Relaxed structures: Pa-3 SrN2O6(110) on Fd-3m Ca2Nb2O7(110)

1 cell of SrN2O6(110) on 1 of Ca2Nb2O7(110), with [001] along [1-10]; the film is strained by −4.2% and −4.2% in the plane and +4.0% along its normal. The learned potential PET-MAD placed the film on the substrate, for up to three pairs of terminations. DFT then relaxed up to 6 Å on each side of the interface, with the rest of the substrate held and the rest of the film rigid, and the same atoms of each slab alone.

The interface (Ca20N28Nb20O154Sr14), relaxed in r2SCAN+rVV10:
236
Lattice="7.3645 0 0 0 10.415 0 0 0 53.76" pbc="T T F"
O 1.492 2.868 6.784
O 5.863 2.868 6.792
Nb 7.36 3.786 7.285
Ca 3.673 4.006 7.34
O 1.39 5.416 7.554
O 5.986 5.421 7.553
O 3.684 6.147 8.742
Ca 1.875 1.319 8.993
Ca 5.483 1.318 8.996
O 0 7.291 9.017
O 3.678 2.783 9.063
O 0.001 3.284 9.094
Nb 1.745 6.417 9.108
Nb 5.614 6.416 9.11
O 3.681 10.117 9.052
O 7.363 0.307 9.262
O 2.253 7.931 10.265
O 5.115 7.932 10.267
O 1.471 5.232 10.501
O 5.891 5.231 10.502
Nb 3.682 9.238 10.646
Ca 0.001 9.172 10.804
Nb 0 3.808 10.984
Ca 3.682 3.805 11.026
O 2.259 0.065 11.321
O 5.102 0.066 11.324
O 1.462 2.675 11.297
O 5.9 2.676 11.294
O 0 0.596 12.729
Nb 1.841 1.302 12.729
Nb 5.523 1.302 12.729
O 3.682 2.008 12.729
O 0 4.612 12.729
O 3.682 5.207 12.729
Ca 1.841 6.509 12.729
Ca 5.523 6.509 12.729
O 0 7.811 12.729
O 3.682 8.407 12.729
O 2.262 0 14.149
O 5.102 0 14.149
O 1.42 2.604 14.149
O 5.945 2.604 14.149
Nb 0 3.906 14.57
Ca 3.682 3.906 14.57
Ca 0 9.113 14.57
Nb 3.682 9.113 14.57
O 1.42 5.207 14.991
O 5.945 5.207 14.991
O 2.262 7.811 14.991
O 5.102 7.811 14.991
O 0 0 16.411
Ca 1.841 1.302 16.411
Ca 5.523 1.302 16.411
O 3.682 2.604 16.411
O 0 3.2 16.411
O 3.682 5.803 16.411
Nb 1.841 6.509 16.411
Nb 5.523 6.509 16.411
O 0 7.215 16.411
O 3.682 9.819 16.411
O 1.42 5.207 17.831
O 5.945 5.207 17.831
O 2.262 7.811 17.831
O 5.102 7.811 17.831
Nb 0 3.906 18.252
Ca 3.682 3.906 18.252
Ca 0 9.113 18.252
Nb 3.682 9.113 18.252
O 2.262 0 18.673
O 5.102 0 18.673
O 1.42 2.604 18.673
O 5.945 2.604 18.673
O 0 0.645 20.08
Nb 5.541 1.224 20.076
Nb 1.905 1.251 20.075
O 3.682 2.046 20.081
O 7.364 4.721 20.101
O 3.694 5.269 20.075
Ca 1.908 6.664 20.094
Ca 5.485 6.653 20.067
O 0.007 7.874 20.133
O 3.693 8.468 20.09
O 2.221 0.013 21.481
O 5.092 0.058 21.508
O 1.429 2.677 21.468
O 5.904 2.698 21.48
Ca 3.666 3.841 21.777
Nb 7.355 3.841 21.793
Ca 0.019 9.151 22.076
Nb 3.672 9.19 22.2
O 1.509 5.216 22.399
O 5.942 5.275 22.439
O 2.309 7.831 22.5
O 5.168 7.939 22.558
O 7.317 0.252 23.627
O 3.621 2.801 23.736
O 0.023 3.217 23.673
O 3.579 10.106 23.732
Ca 1.816 1.327 23.773
Ca 5.427 1.313 23.767
Nb 1.813 6.378 23.791
Nb 5.657 6.49 23.803
O 0.101 7.268 23.868
O 3.743 6.129 24.128
O 1.446 5.162 25.238
O 6.126 5.398 25.319
Nb 7.362 3.664 25.474
Ca 3.716 4.037 25.481
O 5.395 8.182 25.593
O 5.792 2.764 25.908
O 5.355 10.35 25.855
O 1.236 2.439 26.047
N 5.819 9.239 26.101
O 1.777 7.812 26.201
O 6.757 9.165 26.96
O 4.312 6.066 27.138
N 2.258 8.167 27.297
O 3.146 9.017 27.41
Sr 6.887 6.724 27.526
Sr 6.922 1.228 27.583
O 7.198 4.144 27.764
O 3.259 4.356 27.944
N 4.152 5.245 28.058
O 1.777 7.653 28.368
N 0.673 4.019 28.723
O 4.841 0.208 28.898
O 4.924 2.375 28.955
O 1.096 2.893 29.02
O 4.891 5.257 29.063
N 4.391 1.302 29.298
O 1.02 5.026 29.336
O 0.982 10.275 29.323
O 5.373 7.99 29.365
O 3.397 1.312 30.069
Sr 3.168 9.077 30.269
N 0.573 0.299 30.439
O 6.944 6.95 30.439
N 5.877 7.585 30.448
O 6.969 1.071 30.489
Sr 3.211 3.846 30.561
O 2.994 6.457 30.716
O 5.28 7.824 31.523
O 1.156 10.353 31.482
N 2.127 6.522 31.617
O 5.375 2.851 31.754
O 5.242 5.013 31.814
O 1.729 7.631 32.019
O 1.661 5.466 32.106
O 1.528 2.664 32.182
N 5.761 3.948 32.206
O 4.904 10.385 32.263
O 6.671 3.979 33.075
Sr 6.867 1.336 33.31
N 2.077 2.939 33.281
O 3.242 3.365 33.31
Sr 6.869 6.544 33.31
O 3.135 9.72 33.3
N 4.299 10.147 33.34
O 7.066 9.103 33.552
O 1.469 2.699 34.356
N 0.616 9.14 34.416
O 4.867 10.357 34.456
O 4.701 5.473 34.578
O 4.822 7.595 34.612
O 1.154 8.095 34.83
O 1.016 10.22 34.868
O 1.175 5.329 34.993
N 4.292 6.549 35.031
O 5.146 2.57 35.088
O 3.381 6.582 35.9
O 6.922 1.91 36.129
Sr 3.186 3.94 36.134
N 0.614 5.544 36.11
O 6.82 5.986 36.141
Sr 3.188 9.146 36.136
N 5.755 2.331 36.164
O 2.987 1.293 36.377
N 2.074 1.328 37.243
O 1.221 5.3 37.185
O 5.184 2.538 37.278
O 5.357 8.08 37.401
O 5.229 10.203 37.445
O 1.543 0.28 37.661
O 1.674 2.41 37.691
O 1.513 7.939 37.817
O 4.904 5.177 37.916
N 5.761 9.155 37.859
O 6.671 9.186 38.728
N 2.077 8.146 38.934
Sr 6.869 1.336 38.963
O 3.135 4.512 38.953
N 4.299 4.94 38.993
Sr 6.867 6.543 38.963
O 3.242 8.572 38.963
O 7.066 3.896 39.205
O 1.469 7.907 40.009
N 0.616 3.933 40.069
O 4.867 5.15 40.109
O 4.638 0.24 40.253
O 4.717 2.389 40.267
O 1.165 2.877 40.445
O 1.115 0.065 40.596
O 0.966 5.026 40.553
N 4.226 1.325 40.688
O 5.28 7.882 40.87
O 3.338 1.354 41.567
N 0.474 0.258 41.654
O 6.884 1.048 41.682
Sr 3.171 3.898 41.877
O 6.856 6.873 41.944
N 5.788 7.509 41.943
Sr 3.153 9.155 41.881
O 2.941 6.491 42.153
O 0.805 10.053 42.694
O 5.22 7.773 43.028
N 2.114 6.501 43.084
O 5.481 2.908 43.2
O 4.88 0.041 43.482
O 1.458 2.549 43.481
O 5.164 5.029 43.458
O 1.58 5.432 43.459
O 1.805 7.575 43.638
N 5.697 3.948 43.833
O 2.955 10.149 44.406
N 4.115 0.169 44.493
O 3.137 3.42 44.531
Sr 6.968 1.101 44.571
N 2.064 2.81 44.583
Sr 6.918 6.577 44.604
O 6.446 3.947 44.834
O 6.817 9.005 45.156
O 4.554 0.718 45.512
O 1.557 2.444 45.647
N 0.014 8.944 46.325
O 0.208 7.814 46.81
O 0.309 9.984 46.884
